Relaxed surfaces of Rb2Ir3O8 (R-3m)

Miller indices refer to the conventional cell with roughly a = 6.2 Å, c = 19.3 Å. A slab's termination, or an adsorbate's site, needn't be the most stable one. Unless it was free, the lattice is the bulk crystal's, which may come from another functional.

A (0001) slab with O added as an adsorbate (6 Ir, 17 O and 4 Rb atoms, net moment 1.1 μB), relaxed in RPBE with the first 13 atoms held:
27
Lattice="6.3637 0 0 -3.1818 5.5111 0 0 0 28.0646" pbc="T T F"
Rb 0 3.674 6.921
O 0 1.609 8.623
O 3.182 1.837 8.557
O -1.789 4.707 8.623
O 1.789 4.707 8.623
Ir 1.591 0.918 9.567
Ir 4.773 0.918 9.567
Ir 3.182 3.674 9.567
O 3.182 0.234 10.531
O 1.794 2.639 10.531
O 4.57 2.639 10.531
O 0 0 10.558
Rb 0 3.674 12.434
Rb 3.178 1.868 13.167
O 3.177 5.254 14.821
O -0.005 5.21 14.941
O -1.316 2.766 15.144
O 1.303 2.766 15.143
Ir -1.587 4.507 15.939
Ir 1.578 4.505 15.94
Ir -0.007 1.572 16.118
O 1.49 0.687 16.897
O 4.863 0.685 16.898
O 3.177 3.933 16.959
O -0.006 4.135 17.236
O -0.007 2.748 17.694
Rb 3.178 1.882 18.684

A (0001) slab (6 Ir, 16 O and 4 Rb atoms), relaxed in RPBE with the first 13 atoms held:
26
Lattice="6.3637 0 0 -3.1818 5.5111 0 0 0 28.0646" pbc="T T F"
Rb 0 3.674 6.921
O 0 1.609 8.623
O 3.182 1.837 8.557
O -1.789 4.707 8.623
O 1.789 4.707 8.623
Ir 1.591 0.918 9.567
Ir 4.773 0.918 9.567
Ir 3.182 3.674 9.567
O 3.182 0.234 10.531
O 1.794 2.639 10.531
O 4.57 2.639 10.531
O 0 0 10.558
Rb 0 3.674 12.434
Rb 3.182 1.837 13.128
O -1.384 2.866 15.026
O 1.386 2.866 15.026
O 0.001 5.278 15.026
O 3.183 5.501 15.002
Ir 0.001 1.826 15.995
Ir -1.588 4.584 15.991
Ir 1.591 4.584 15.991
O 1.397 0.799 16.935
O 4.969 0.799 16.934
O 3.183 3.904 16.937
O 0.001 3.664 17.007
Rb 3.183 1.836 18.638

A (0001) slab with O2H added as an adsorbate (1 H, 6 Ir, 18 O and 4 Rb atoms, net moment 2.6 μB), relaxed in RPBE with the first 13 atoms held:
29
Lattice="6.3637 0 0 -3.1818 5.5111 0 0 0 28.0646" pbc="T T F"
Rb 0 3.674 6.921
O 0 1.609 8.623
O 3.182 1.837 8.557
O -1.789 4.707 8.623
O 1.789 4.707 8.623
Ir 1.591 0.918 9.567
Ir 4.773 0.918 9.567
Ir 3.182 3.674 9.567
O 3.182 0.234 10.531
O 1.794 2.639 10.531
O 4.57 2.639 10.531
O 0 0 10.558
Rb 0 3.674 12.434
Rb 3.186 1.844 13.144
O 0.029 0.071 14.993
O 1.404 2.93 15.022
O 0.022 5.258 15.03
O -1.412 2.902 15.06
Ir 0.027 1.918 15.974
Ir -1.578 4.665 16.013
Ir 1.641 4.672 16.032
O 4.973 0.866 16.928
O 3.19 3.869 16.895
O 1.355 0.839 16.953
O 0.026 3.744 17.042
H 0.025 3.555 18.56
Rb 3.195 1.819 18.978
O 0.028 3.318 19.578
O 0.005 4.505 20.236

A (0001) slab with O2H added as an adsorbate (1 H, 6 Ir, 18 O and 4 Rb atoms, net moment 3.5 μB), relaxed in RPBE with the first 13 atoms held:
29
Lattice="6.3637 0 0 -3.1818 5.5111 0 0 0 28.0646" pbc="T T F"
Rb 0 3.674 6.921
O 0 1.609 8.623
O 3.182 1.837 8.557
O -1.789 4.707 8.623
O 1.789 4.707 8.623
Ir 1.591 0.918 9.567
Ir 4.773 0.918 9.567
Ir 3.182 3.674 9.567
O 3.182 0.234 10.531
O 1.794 2.639 10.531
O 4.57 2.639 10.531
O 0 0 10.558
Rb 0 3.674 12.434
Rb 3.182 1.821 13.148
O -1.344 2.838 15.022
O 1.344 2.838 15.022
O 3.182 5.43 14.988
O 0 5.28 15.073
Ir 0 1.73 16.038
Ir -1.591 4.519 15.991
Ir 1.591 4.519 15.991
O 1.448 0.789 16.905
O 4.915 0.789 16.905
O 0 3.601 17.037
O 3.182 3.927 16.967
H 0 3.806 18.542
Rb 3.182 1.821 18.983
O 0 4.05 19.56
O 0 2.864 20.217
